Relaxed structures from a DFT study of an adlayer of SiCl on Si-terminated MnP-type RhSi(011) (axes b < a < c)

They can include metastable forms and reference structures, such as a clean host or a free molecule. Learned potentials proposed many of the starting structures, and made any amorphous part.

A slab (Cl14Rh48Si62), relaxed in rev-vdW-DF2 with the first 48 atoms held:
124
Lattice="13.2151 0 0 -5.5688 11.9845 0 0 0 25" pbc="T T F"
Si 12.645 1.027 6
Si 5.431 1.414 6
Si 7.949 4.023 6
Si 0.735 4.41 6
Si 3.253 7.019 6
Si 9.255 7.406 6
Si -1.443 10.016 6
Si 4.559 10.403 6
Rh 10.353 0.718 6.726
Rh 1.421 2.201 6.726
Rh 5.657 3.714 6.726
Rh 9.94 5.197 6.726
Rh 0.961 6.71 6.726
Rh 5.244 8.194 6.726
Rh -3.735 9.707 6.726
Rh 0.548 11.19 6.726
Rh 3.475 0.243 6.992
Rh 7.711 1.756 6.992
Rh -1.221 3.239 6.992
Rh 3.015 4.752 6.992
Rh 7.298 6.235 6.992
Rh -1.681 7.748 6.992
Rh 2.602 9.231 6.992
Rh 6.838 10.744 6.992
Si 3.701 2.543 7.718
Si 9.702 2.93 7.718
Si -0.995 5.539 7.718
Si 5.006 5.926 7.718
Si 7.524 8.535 7.718
Si 0.31 8.922 7.718
Si 2.828 11.531 7.718
Si -4.386 11.918 7.718
Si 0.161 2.173 8.795
Si 6.162 2.559 8.795
Si 8.68 5.169 8.795
Si 1.466 5.556 8.795
Si 3.984 8.165 8.795
Si -3.23 8.552 8.795
Si -0.712 11.161 8.795
Si 5.289 11.548 8.795
Rh 6.848 0.35 9.521
Rh 11.084 1.863 9.521
Rh 2.152 3.346 9.521
Rh 6.388 4.859 9.521
Rh -2.544 6.343 9.521
Rh 1.692 7.856 9.521
Rh 5.975 9.339 9.521
Rh -3.004 10.852 9.521
Rh 4.236 1.402 9.732
Rh 8.467 2.933 9.812
Rh -0.483 4.392 9.833
Rh 3.758 5.9 9.808
Rh 8.035 7.382 9.756
Rh -0.942 8.919 9.836
Rh 3.347 10.403 9.79
Rh 7.577 11.928 9.769
Si 1.965 1.099 10.424
Si 8.256 9.722 10.417
Si 9.12 0.722 10.52
Si 4.451 3.664 10.51
Si -0.302 6.707 10.524
Si 5.746 7.072 10.468
Si 1.07 10.089 10.457
Si 10.47 4.065 10.572
Si 5.667 0.376 11.627
Si 11.569 0.848 11.597
Si 7.013 3.746 11.605
Si 9.507 6.388 11.564
Si 2.18 6.719 11.566
Si 4.691 9.423 11.589
Si -2.484 9.744 11.634
Si 0.911 3.375 11.652
Rh 3.313 0.082 12.128
Rh 2.435 9.045 12.303
Rh 6.727 10.557 12.282
Rh 7.649 1.578 12.384
Rh 2.923 4.485 12.385
Rh 7.122 6.06 12.376
Rh 8.723 8.514 12.425
Rh 0.646 1.04 12.458
Rh -1.329 3.089 12.542
Rh 0.294 5.582 12.501
Rh -1.787 7.588 12.47
Rh -0.227 10.081 12.519
Rh 9.222 4.221 12.634
Rh 4.447 7.073 12.61
Rh 4.123 11.586 12.558
Rh 5.002 2.561 12.661
Si 5.243 4.843 13.126
Si 6.453 8.309 13.068
Si -4.219 10.881 13.238
Si 2.683 2.137 13.336
Si 9.835 2.032 13.413
Si 0.427 7.909 13.427
Si 1.832 11.17 13.356
Si -1.955 5.311 13.47
Si -0.577 1.722 14.349
Si 8.434 6.207 14.329
Si 3.026 8.02 14.294
Si 2.694 5.546 14.428
Si -3.154 7.92 14.377
Si 6.052 11.415 14.36
Si 6.583 1.952 14.495
Si -1.166 10.9 14.574
Si 4.216 1.256 14.941
Si -3.258 10.108 15.235
Si 9.875 0.712 15.322
Si 0.803 6.523 15.396
Si 7.606 0.107 15.541
Si -1.396 5.652 15.745
Cl 7.133 3.516 15.784
Cl 4.065 4.954 15.914
Cl 6.692 10.119 15.893
Cl 0.62 2.194 15.988
Cl 3.568 8.999 16.014
Cl 7.371 6.641 16.106
Cl -0.107 9.886 16.147
Cl -2.275 7.216 16.887
Cl 4.101 1.753 16.97
Cl -1.771 4.089 17.019
Cl -3.558 10.519 17.234
Cl 10.606 0.975 17.264
Cl 1.323 6.993 17.379
Cl 1.765 11.945 17.592

A slab (Cl14Rh48Si62), relaxed in rev-vdW-DF2 with the first 48 atoms held:
124
Lattice="13.2151 0 0 -5.5688 11.9845 0 0 0 25" pbc="T T F"
Si 12.645 1.027 6
Si 5.431 1.414 6
Si 7.949 4.023 6
Si 0.735 4.41 6
Si 3.253 7.019 6
Si 9.255 7.406 6
Si -1.443 10.016 6
Si 4.559 10.403 6
Rh 10.353 0.718 6.726
Rh 1.421 2.201 6.726
Rh 5.657 3.714 6.726
Rh 9.94 5.197 6.726
Rh 0.961 6.71 6.726
Rh 5.244 8.194 6.726
Rh -3.735 9.707 6.726
Rh 0.548 11.19 6.726
Rh 3.475 0.243 6.992
Rh 7.711 1.756 6.992
Rh -1.221 3.239 6.992
Rh 3.015 4.752 6.992
Rh 7.298 6.235 6.992
Rh -1.681 7.748 6.992
Rh 2.602 9.231 6.992
Rh 6.838 10.744 6.992
Si 3.701 2.543 7.718
Si 9.702 2.93 7.718
Si -0.995 5.539 7.718
Si 5.006 5.926 7.718
Si 7.524 8.535 7.718
Si 0.31 8.922 7.718
Si 2.828 11.531 7.718
Si -4.386 11.918 7.718
Si 0.161 2.173 8.795
Si 6.162 2.559 8.795
Si 8.68 5.169 8.795
Si 1.466 5.556 8.795
Si 3.984 8.165 8.795
Si -3.23 8.552 8.795
Si -0.712 11.161 8.795
Si 5.289 11.548 8.795
Rh 6.848 0.35 9.521
Rh 11.084 1.863 9.521
Rh 2.152 3.346 9.521
Rh 6.388 4.859 9.521
Rh -2.544 6.343 9.521
Rh 1.692 7.856 9.521
Rh 5.975 9.339 9.521
Rh -3.004 10.852 9.521
Rh 4.229 1.416 9.774
Rh 8.454 2.919 9.791
Rh -0.478 4.407 9.766
Rh 3.768 5.93 9.799
Rh 8.064 7.402 9.78
Rh -0.967 8.899 9.841
Rh 3.333 10.377 9.752
Rh 7.563 11.886 9.778
Si 1.925 1.09 10.41
Si 9.122 0.706 10.469
Si 4.439 3.72 10.465
Si 10.451 4.104 10.494
Si -0.324 6.731 10.525
Si 5.767 7.067 10.515
Si 8.256 9.686 10.522
Si 1.052 10.047 10.547
Si 6.928 3.765 11.527
Si 5.612 0.38 11.568
Si 11.562 0.736 11.606
Si 0.915 3.327 11.59
Si 2.254 6.775 11.629
Si 4.728 9.329 11.552
Si -2.471 9.691 11.633
Si 9.552 6.416 11.672
Rh 3.318 0.087 12.211
Rh 2.898 4.515 12.241
Rh -1.379 3.043 12.275
Rh 7.211 6.053 12.27
Rh 0.608 1.05 12.431
Rh 7.608 1.524 12.382
Rh 0.238 5.491 12.449
Rh 2.47 9.073 12.383
Rh 6.716 10.524 12.424
Rh 4.99 2.562 12.502
Rh 4.069 11.511 12.479
Rh 9.191 4.084 12.582
Rh 8.817 8.555 12.64
Rh 4.528 7.011 12.735
Rh -0.181 10.113 12.742
Rh -1.748 7.519 12.913
Si 6.519 8.215 13.083
Si 2.723 2.203 13.299
Si -4.26 10.976 13.31
Si 1.782 11.321 13.268
Si 9.845 1.889 13.362
Si 0.652 7.769 13.44
Si -1.95 5.1 13.478
Si 4.973 4.781 13.558
Si 6.81 2.698 14.241
Si 7.611 4.872 14.224
Si -0.429 2.201 14.316
Si 1.751 4.939 14.263
Si -1.567 11.407 14.281
Si 3.64 9.855 14.404
Si 5.755 10.945 14.545
Si -3.363 8.028 14.793
Si -1.186 9.1 14.762
Si 3.949 7.64 15.005
Si 10.97 1.144 15.305
Si 1.573 2.854 15.27
Si 1.778 6.946 15.403
Si -3.527 10.251 15.429
Cl 4.439 4.428 15.639
Cl -1.756 4.65 15.563
Cl 2.236 11.048 15.638
Cl 4.618 0.64 15.824
Cl 7.595 5.611 16.127
Cl 6.862 10.036 16.14
Cl 7.291 2.191 16.214
Cl -3.134 7.243 16.731
Cl -0.373 9.222 16.663
Cl 4.925 7.508 16.847
Cl 10.612 1.398 17.32
Cl 1.841 2.575 17.291
Cl 1.246 6.511 17.355
Cl -3.404 10.917 17.369

A slab (Cl14Rh48Si62), relaxed in rev-vdW-DF2 with the first 48 atoms held:
124
Lattice="13.2151 0 0 -5.5688 11.9845 0 0 0 25" pbc="T T F"
Si 12.645 1.027 6
Si 5.431 1.414 6
Si 7.949 4.023 6
Si 0.735 4.41 6
Si 3.253 7.019 6
Si 9.255 7.406 6
Si -1.443 10.016 6
Si 4.559 10.403 6
Rh 10.353 0.718 6.726
Rh 1.421 2.201 6.726
Rh 5.657 3.714 6.726
Rh 9.94 5.197 6.726
Rh 0.961 6.71 6.726
Rh 5.244 8.194 6.726
Rh -3.735 9.707 6.726
Rh 0.548 11.19 6.726
Rh 3.475 0.243 6.992
Rh 7.711 1.756 6.992
Rh -1.221 3.239 6.992
Rh 3.015 4.752 6.992
Rh 7.298 6.235 6.992
Rh -1.681 7.748 6.992
Rh 2.602 9.231 6.992
Rh 6.838 10.744 6.992
Si 3.701 2.543 7.718
Si 9.702 2.93 7.718
Si -0.995 5.539 7.718
Si 5.006 5.926 7.718
Si 7.524 8.535 7.718
Si 0.31 8.922 7.718
Si 2.828 11.531 7.718
Si -4.386 11.918 7.718
Si 0.161 2.173 8.795
Si 6.162 2.559 8.795
Si 8.68 5.169 8.795
Si 1.466 5.556 8.795
Si 3.984 8.165 8.795
Si -3.23 8.552 8.795
Si -0.712 11.161 8.795
Si 5.289 11.548 8.795
Rh 6.848 0.35 9.521
Rh 11.084 1.863 9.521
Rh 2.152 3.346 9.521
Rh 6.388 4.859 9.521
Rh -2.544 6.343 9.521
Rh 1.692 7.856 9.521
Rh 5.975 9.339 9.521
Rh -3.004 10.852 9.521
Rh 8.015 7.371 9.73
Rh 4.223 1.416 9.826
Rh 8.461 2.91 9.805
Rh -0.46 4.42 9.821
Rh 3.739 5.915 9.754
Rh -0.93 8.925 9.775
Rh 7.583 11.877 9.752
Rh 3.334 10.372 9.886
Si 9.111 0.701 10.487
Si 1.903 1.09 10.546
Si 4.415 3.726 10.459
Si 10.448 4.102 10.462
Si -0.221 6.723 10.497
Si 5.741 7.085 10.485
Si 8.282 9.647 10.578
Si 1.046 10.033 10.624
Si 11.712 0.819 11.491
Si 6.963 3.78 11.506
Si 5.628 0.379 11.61
Si 1.004 3.453 11.645
Si 9.424 6.531 11.577
Si 2.292 6.825 11.627
Si 4.801 9.352 11.624
Si -2.437 9.831 11.622
Rh -1.737 7.579 12.215
Rh 7.21 6.168 12.321
Rh 6.771 10.636 12.336
Rh 3.351 0.123 12.399
Rh -1.382 3.133 12.351
Rh 3.02 4.611 12.374
Rh 7.63 1.573 12.493
Rh 5.016 2.559 12.507
Rh 4.574 7.115 12.549
Rh 9.158 4.139 12.552
Rh 4.125 11.559 12.625
Rh 0.653 1.246 12.67
Rh 0.26 5.55 12.655
Rh 2.562 9.071 12.77
Rh -0.114 10.118 12.825
Rh 8.866 8.687 12.854
Si 9.912 1.924 13.061
Si 5.308 4.886 13.142
Si -2.031 5.333 13.162
Si -4.278 11.079 13.32
Si 2.784 2.338 13.354
Si 6.558 8.34 13.414
Si 1.779 11.378 13.378
Si 0.596 7.795 13.455
Si 5.981 11.853 14.214
Si 6.652 2.785 14.304
Si 7.59 4.953 14.281
Si -2.609 7.886 14.373
Si 12.064 2.135 14.48
Si 3.85 10.146 14.536
Si -1.675 11.076 14.453
Si 2.923 5.344 14.623
Si 3.095 7.65 14.808
Si 0.726 4.797 14.916
Si 1.125 2.445 15.03
Si -0.632 8.788 15.135
Si -3.668 9.861 15.153
Cl -2.689 5.927 15.364
Si 5.235 8.406 15.387
Cl 2.361 11.222 15.772
Cl 4.428 0.357 15.999
Cl 10.927 2.816 16.14
Cl 4.175 4.585 16.141
Cl 7.47 5.841 16.149
Cl 6.277 11.35 16.233
Cl 6.911 2.33 16.317
Cl 2.309 8.012 16.743
Cl 0.083 5.393 16.81
Cl 1.424 1.622 16.905
Cl -4.179 9.678 17.136
Cl -0.585 9.26 17.157
Cl 5.67 8.351 17.411

A slab (Cl16Rh48Si64), relaxed in rev-vdW-DF2 with the first 48 atoms held:
128
Lattice="13.2151 0 0 -5.5688 11.9845 0 0 0 25" pbc="T T F"
Si 12.645 1.027 6
Si 5.431 1.414 6
Si 7.949 4.023 6
Si 0.735 4.41 6
Si 3.253 7.019 6
Si 9.255 7.406 6
Si -1.443 10.016 6
Si 4.559 10.403 6
Rh 10.353 0.718 6.726
Rh 1.421 2.201 6.726
Rh 5.657 3.714 6.726
Rh 9.94 5.197 6.726
Rh 0.961 6.71 6.726
Rh 5.244 8.194 6.726
Rh -3.735 9.707 6.726
Rh 0.548 11.19 6.726
Rh 3.475 0.243 6.992
Rh 7.711 1.756 6.992
Rh -1.221 3.239 6.992
Rh 3.015 4.752 6.992
Rh 7.298 6.235 6.992
Rh -1.681 7.748 6.992
Rh 2.602 9.231 6.992
Rh 6.838 10.744 6.992
Si 3.701 2.543 7.718
Si 9.702 2.93 7.718
Si -0.995 5.539 7.718
Si 5.006 5.926 7.718
Si 7.524 8.535 7.718
Si 0.31 8.922 7.718
Si 2.828 11.531 7.718
Si -4.386 11.918 7.718
Si 0.161 2.173 8.795
Si 6.162 2.559 8.795
Si 8.68 5.169 8.795
Si 1.466 5.556 8.795
Si 3.984 8.165 8.795
Si -3.23 8.552 8.795
Si -0.712 11.161 8.795
Si 5.289 11.548 8.795
Rh 6.848 0.35 9.521
Rh 11.084 1.863 9.521
Rh 2.152 3.346 9.521
Rh 6.388 4.859 9.521
Rh -2.544 6.343 9.521
Rh 1.692 7.856 9.521
Rh 5.975 9.339 9.521
Rh -3.004 10.852 9.521
Rh 4.223 1.403 9.728
Rh 8.049 7.385 9.726
Rh 8.463 2.945 9.834
Rh -0.478 4.4 9.848
Rh 3.757 5.911 9.804
Rh 3.362 10.403 9.808
Rh 7.567 11.919 9.775
Rh -0.944 8.916 9.855
Si 1.946 1.094 10.425
Si 8.242 9.712 10.413
Si 9.12 0.72 10.505
Si 4.447 3.696 10.468
Si -0.3 6.709 10.532
Si 5.773 7.079 10.469
Si 1.093 10.072 10.465
Si 10.476 4.074 10.555
Si 5.595 0.346 11.531
Si 11.551 0.804 11.592
Si 0.886 3.36 11.631
Si 9.484 6.348 11.604
Si 2.193 6.718 11.565
Si 4.733 9.339 11.629
Si -2.478 9.714 11.627
Si 6.938 3.739 11.651
Rh 3.283 0.045 12.129
Rh 7.113 6.053 12.182
Rh 7.607 1.525 12.312
Rh 2.442 9.029 12.317
Rh 6.721 10.471 12.326
Rh 2.912 4.473 12.374
Rh 8.757 8.521 12.396
Rh 0.608 1.018 12.465
Rh 4.948 2.519 12.526
Rh -1.821 7.54 12.534
Rh -0.212 10.096 12.523
Rh 4.113 11.543 12.543
Rh -1.345 3.068 12.563
Rh 9.196 4.15 12.632
Rh 0.298 5.565 12.556
Rh 4.46 7.026 12.571
Si -4.23 10.861 13.242
Si 2.661 2.121 13.269
Si 5.202 4.825 13.295
Si 6.518 8.161 13.323
Si 9.743 1.978 13.395
Si 0.419 7.972 13.361
Si -1.924 5.256 13.539
Si 1.845 11.188 13.454
Si 6.175 1.325 14.209
Si 3.024 7.811 14.227
Si -0.601 1.732 14.343
Si 6.05 11.442 14.308
Si 2.066 5.226 14.37
Si -3.161 8.159 14.421
Si -1.134 10.94 14.526
Si 8.359 5.119 14.638
Si 3.879 1.202 15.047
Si 7.871 7.387 15.114
Si -3.246 10.326 15.304
Si 10.027 0.872 15.411
Si 6.266 4.55 15.405
Si 0.801 6.902 15.422
Si 2.777 11.241 15.688
Si -1.249 5.756 15.841
Cl 3.786 9.138 15.877
Cl 6.92 2.394 16.047
Cl 6.746 10.505 16.05
Cl 0.467 1.87 16.101
Cl 2.757 4.266 16.075
Cl -0.113 10.106 16.209
Cl 9.404 4.501 16.428
Cl -2.225 7.373 16.833
Cl 3.989 1.51 17.12
Cl 7.698 7.697 17.183
Cl 10.599 1.488 17.309
Cl 5.618 5.143 17.263
Cl -3.477 10.6 17.332
Cl -0.729 4.542 17.428
Cl 1.454 7.387 17.356
Cl 2.321 11.364 17.717

A slab (Cl16Rh48Si64), relaxed in rev-vdW-DF2 with the first 48 atoms held:
128
Lattice="13.2151 0 0 -5.5688 11.9845 0 0 0 25" pbc="T T F"
Si 12.645 1.027 6
Si 5.431 1.414 6
Si 7.949 4.023 6
Si 0.735 4.41 6
Si 3.253 7.019 6
Si 9.255 7.406 6
Si -1.443 10.016 6
Si 4.559 10.403 6
Rh 10.353 0.718 6.726
Rh 1.421 2.201 6.726
Rh 5.657 3.714 6.726
Rh 9.94 5.197 6.726
Rh 0.961 6.71 6.726
Rh 5.244 8.194 6.726
Rh -3.735 9.707 6.726
Rh 0.548 11.19 6.726
Rh 3.475 0.243 6.992
Rh 7.711 1.756 6.992
Rh -1.221 3.239 6.992
Rh 3.015 4.752 6.992
Rh 7.298 6.235 6.992
Rh -1.681 7.748 6.992
Rh 2.602 9.231 6.992
Rh 6.838 10.744 6.992
Si 3.701 2.543 7.718
Si 9.702 2.93 7.718
Si -0.995 5.539 7.718
Si 5.006 5.926 7.718
Si 7.524 8.535 7.718
Si 0.31 8.922 7.718
Si 2.828 11.531 7.718
Si -4.386 11.918 7.718
Si 0.161 2.173 8.795
Si 6.162 2.559 8.795
Si 8.68 5.169 8.795
Si 1.466 5.556 8.795
Si 3.984 8.165 8.795
Si -3.23 8.552 8.795
Si -0.712 11.161 8.795
Si 5.289 11.548 8.795
Rh 6.848 0.35 9.521
Rh 11.084 1.863 9.521
Rh 2.152 3.346 9.521
Rh 6.388 4.859 9.521
Rh -2.544 6.343 9.521
Rh 1.692 7.856 9.521
Rh 5.975 9.339 9.521
Rh -3.004 10.852 9.521
Rh 4.234 1.403 9.765
Rh 8.444 2.924 9.812
Rh -0.471 4.411 9.817
Rh 3.751 5.927 9.794
Rh 8.062 7.4 9.793
Rh -0.94 8.909 9.803
Rh 3.364 10.403 9.847
Rh 7.571 11.903 9.782
Si 1.966 1.076 10.449
Si 4.417 3.726 10.426
Si 10.459 4.092 10.469
Si -0.286 6.712 10.517
Si 5.803 7.064 10.471
Si 8.241 9.703 10.471
Si 1.1 10.054 10.476
Si 9.067 0.732 10.56
Si 5.627 0.318 11.561
Si 11.542 0.746 11.561
Si 0.889 3.358 11.617
Si 6.897 3.727 11.62
Si 9.462 6.338 11.641
Si 2.186 6.763 11.575
Si -2.482 9.732 11.562
Si 4.75 9.338 11.656
Rh 3.314 0.037 12.292
Rh 0.599 1.039 12.428
Rh 7.553 1.484 12.434
Rh 4.921 2.502 12.429
Rh -1.388 3.051 12.376
Rh 2.884 4.485 12.356
Rh 7.152 6.034 12.37
Rh 6.734 10.497 12.387
Rh 9.155 4.061 12.53
Rh 0.283 5.558 12.542
Rh 4.468 7.006 12.477
Rh -1.796 7.53 12.453
Rh 8.791 8.519 12.513
Rh 2.482 9.045 12.48
Rh -0.228 10.012 12.481
Rh 4.117 11.544 12.561
Si -4.252 10.9 13.239
Si 2.651 2.175 13.3
Si 5.133 4.781 13.252
Si 6.544 8.192 13.346
Si 9.763 1.972 13.361
Si -1.983 5.205 13.389
Si 0.429 7.936 13.364
Si 1.834 11.22 13.451
Si -0.7 1.797 14.237
Si -2.782 8.711 14.235
Si 3.104 7.664 14.251
Si 5.594 1.333 14.364
Si 8.001 4.724 14.412
Si 2.113 5.391 14.369
Si -0.817 11.098 14.45
Si 5.972 11.47 14.373
Si -3.145 10.987 15.294
Si 10.014 0.966 15.412
Si 5.947 5.039 15.42
Si 0.559 6.852 15.396
Si 3.381 1.289 15.451
Si 6.214 7.376 15.521
Si -1.501 5.777 15.706
Si 2.488 11.729 15.743
Cl 0.191 2.488 15.967
Cl 2.87 4.504 16.113
Cl 6.676 10.605 16.148
Cl 9.108 4.673 16.233
Cl 4.154 8.178 16.183
Cl -2.697 7.578 16.285
Cl -0.18 10.259 16.309
Cl 6.788 1.502 16.366
Cl 10.506 1.659 17.311
Cl 1.198 7.433 17.302
Cl 7.229 7.685 17.302
Cl -3.519 10.468 17.285
Cl 5.782 4.401 17.4
Cl 3.387 1.607 17.514
Cl -1.288 4.952 17.603
Cl 2.762 10.779 17.566

A slab (Cl16Rh48Si64), relaxed in rev-vdW-DF2 with the first 48 atoms held:
128
Lattice="13.2151 0 0 -5.5688 11.9845 0 0 0 25" pbc="T T F"
Si 12.645 1.027 6
Si 5.431 1.414 6
Si 7.949 4.023 6
Si 0.735 4.41 6
Si 3.253 7.019 6
Si 9.255 7.406 6
Si -1.443 10.016 6
Si 4.559 10.403 6
Rh 10.353 0.718 6.726
Rh 1.421 2.201 6.726
Rh 5.657 3.714 6.726
Rh 9.94 5.197 6.726
Rh 0.961 6.71 6.726
Rh 5.244 8.194 6.726
Rh -3.735 9.707 6.726
Rh 0.548 11.19 6.726
Rh 3.475 0.243 6.992
Rh 7.711 1.756 6.992
Rh -1.221 3.239 6.992
Rh 3.015 4.752 6.992
Rh 7.298 6.235 6.992
Rh -1.681 7.748 6.992
Rh 2.602 9.231 6.992
Rh 6.838 10.744 6.992
Si 3.701 2.543 7.718
Si 9.702 2.93 7.718
Si -0.995 5.539 7.718
Si 5.006 5.926 7.718
Si 7.524 8.535 7.718
Si 0.31 8.922 7.718
Si 2.828 11.531 7.718
Si -4.386 11.918 7.718
Si 0.161 2.173 8.795
Si 6.162 2.559 8.795
Si 8.68 5.169 8.795
Si 1.466 5.556 8.795
Si 3.984 8.165 8.795
Si -3.23 8.552 8.795
Si -0.712 11.161 8.795
Si 5.289 11.548 8.795
Rh 6.848 0.35 9.521
Rh 11.084 1.863 9.521
Rh 2.152 3.346 9.521
Rh 6.388 4.859 9.521
Rh -2.544 6.343 9.521
Rh 1.692 7.856 9.521
Rh 5.975 9.339 9.521
Rh -3.004 10.852 9.521
Rh 4.245 1.417 9.779
Rh 8.461 2.917 9.81
Rh -0.476 4.409 9.849
Rh 3.754 5.918 9.792
Rh 8.068 7.409 9.779
Rh -0.931 8.909 9.811
Rh 3.347 10.401 9.85
Rh 7.578 11.91 9.793
Si 1.966 1.097 10.429
Si 5.789 7.089 10.429
Si 9.119 0.718 10.518
Si 4.415 3.702 10.491
Si 10.457 4.085 10.548
Si -0.273 6.71 10.518
Si 8.238 9.694 10.491
Si 1.065 10.077 10.548
Si 6.954 3.76 11.504
Si -2.438 9.752 11.504
Si 5.653 0.362 11.628
Si 11.573 0.803 11.578
Si 0.908 3.385 11.634
Si 9.476 6.354 11.629
Si 2.182 6.795 11.578
Si 4.731 9.377 11.634
Rh 3.281 0.076 12.206
Rh 7.104 6.069 12.206
Rh 0.619 1.067 12.442
Rh 7.643 1.534 12.406
Rh 2.927 4.495 12.385
Rh 4.442 7.059 12.442
Rh -1.749 7.527 12.406
Rh 6.75 10.487 12.385
Rh 5.051 2.574 12.534
Rh -1.355 3.115 12.504
Rh 8.875 8.567 12.534
Rh 2.468 9.107 12.505
Rh 0.327 5.58 12.564
Rh 4.15 11.573 12.564
Rh 9.137 4.113 12.679
Rh -0.255 10.105 12.679
Si 2.73 2.178 13.273
Si 5.134 4.932 13.267
Si 6.553 8.17 13.274
Si -4.258 10.925 13.267
Si 9.872 1.972 13.388
Si 0.48 7.964 13.388
Si -1.912 5.3 13.527
Si 1.911 11.292 13.527
Si 7.101 3.197 14.003
Si -2.291 9.19 14.004
Si -0.616 1.767 14.3
Si 3.207 7.759 14.3
Si 2.152 5.44 14.38
Si 5.975 11.433 14.38
Si 8.742 5.29 14.665
Si -0.649 11.283 14.664
Si 3.525 1.087 15.259
Si 7.347 7.079 15.259
Si 10.075 0.956 15.449
Si 6.107 5.046 15.366
Si 0.682 6.947 15.448
Si -3.285 11.039 15.366
Si -1.373 5.917 15.823
Si 2.451 11.909 15.823
Cl 0.396 2.216 16.038
Cl 4.218 8.207 16.038
Cl 2.841 4.483 16.101
Cl 6.664 10.475 16.101
Cl 9.161 4.321 16.497
Cl -0.231 10.314 16.496
Cl 6.915 1.564 16.552
Cl -2.478 7.556 16.551
Cl 3.703 1.578 17.279
Cl 5.808 4.498 17.333
Cl 7.525 7.569 17.279
Cl -3.585 10.492 17.332
Cl 10.688 1.514 17.355
Cl 1.294 7.506 17.354
Cl -1.036 4.768 17.505
Cl 2.789 10.76 17.505

A slab (Cl16Rh48Si64), relaxed in rev-vdW-DF2 with the first 48 atoms held:
128
Lattice="13.2151 0 0 -5.5688 11.9845 0 0 0 25" pbc="T T F"
Si 12.645 1.027 6
Si 5.431 1.414 6
Si 7.949 4.023 6
Si 0.735 4.41 6
Si 3.253 7.019 6
Si 9.255 7.406 6
Si -1.443 10.016 6
Si 4.559 10.403 6
Rh 10.353 0.718 6.726
Rh 1.421 2.201 6.726
Rh 5.657 3.714 6.726
Rh 9.94 5.197 6.726
Rh 0.961 6.71 6.726
Rh 5.244 8.194 6.726
Rh -3.735 9.707 6.726
Rh 0.548 11.19 6.726
Rh 3.475 0.243 6.992
Rh 7.711 1.756 6.992
Rh -1.221 3.239 6.992
Rh 3.015 4.752 6.992
Rh 7.298 6.235 6.992
Rh -1.681 7.748 6.992
Rh 2.602 9.231 6.992
Rh 6.838 10.744 6.992
Si 3.701 2.543 7.718
Si 9.702 2.93 7.718
Si -0.995 5.539 7.718
Si 5.006 5.926 7.718
Si 7.524 8.535 7.718
Si 0.31 8.922 7.718
Si 2.828 11.531 7.718
Si -4.386 11.918 7.718
Si 0.161 2.173 8.795
Si 6.162 2.559 8.795
Si 8.68 5.169 8.795
Si 1.466 5.556 8.795
Si 3.984 8.165 8.795
Si -3.23 8.552 8.795
Si -0.712 11.161 8.795
Si 5.289 11.548 8.795
Rh 6.848 0.35 9.521
Rh 11.084 1.863 9.521
Rh 2.152 3.346 9.521
Rh 6.388 4.859 9.521
Rh -2.544 6.343 9.521
Rh 1.692 7.856 9.521
Rh 5.975 9.339 9.521
Rh -3.004 10.852 9.521
Rh 4.236 1.411 9.757
Rh 8.45 2.928 9.828
Rh -0.469 4.403 9.837
Rh 3.761 5.925 9.791
Rh 8.055 7.393 9.818
Rh -0.934 8.915 9.8
Rh 3.352 10.402 9.825
Rh 7.573 11.909 9.808
Si 4.434 3.721 10.442
Si 9.095 0.724 10.536
Si 1.966 1.084 10.45
Si 10.463 4.084 10.496
Si -0.268 6.71 10.486
Si 5.797 7.064 10.49
Si 8.233 9.7 10.483
Si 1.068 10.069 10.5
Si 5.601 0.33 11.541
Si -2.475 9.763 11.521
Si 11.559 0.789 11.587
Si 0.916 3.361 11.641
Si 6.913 3.77 11.627
Si 9.45 6.331 11.649
Si 2.202 6.767 11.555
Si 4.755 9.377 11.632
Rh 3.287 0.076 12.264
Rh 2.924 4.515 12.345
Rh -1.768 7.479 12.325
Rh 7.547 1.496 12.41
Rh 2.451 9.079 12.402
Rh 6.749 10.53 12.435
Rh 0.626 1.056 12.465
Rh 4.938 2.524 12.489
Rh -1.356 3.087 12.457
Rh 0.321 5.57 12.523
Rh 7.168 6.078 12.466
Rh 4.461 7.04 12.489
Rh 8.862 8.565 12.514
Rh 9.156 4.063 12.558
Rh -0.288 10.058 12.587
Rh 4.112 11.567 12.557
Si 2.696 2.236 13.308
Si 5.155 4.817 13.284
Si 0.455 7.949 13.323
Si 6.534 8.272 13.298
Si -4.199 10.898 13.28
Si 9.752 1.966 13.392
Si -1.959 5.245 13.399
Si 1.881 11.207 13.488
Si -2.395 8.926 14.047
Si 5.917 1.288 14.211
Si -0.735 1.736 14.244
Si 2.203 5.518 14.322
Si 3.144 7.838 14.252
Si 8.035 4.702 14.485
Si 5.991 11.422 14.458
Si -0.871 11.24 14.566
Si 6.595 7.221 15.339
Si 10.001 0.893 15.424
Si 0.605 6.906 15.376
Si -3.113 11.187 15.357
Si 2.409 1.532 15.55
Si 5.969 4.987 15.468
Si -1.467 5.856 15.682
Si 2.449 11.701 15.884
Cl 3.938 8.701 15.979
Cl 2.909 4.656 16.107
Cl 0.395 2.259 16.201
Cl 6.849 10.65 16.201
Cl 6.822 1.621 16.309
Cl 9.179 4.699 16.275
Cl -2.517 7.617 16.336
Cl -0.026 10.348 16.346
Cl 7.493 7.673 17.144
Cl 10.593 1.689 17.264
Cl 3.483 1.812 17.306
Cl 1.199 7.455 17.3
Cl -3.341 10.518 17.326
Cl 5.802 4.488 17.484
Cl -1.134 4.832 17.462
Cl 2.693 11.064 17.85
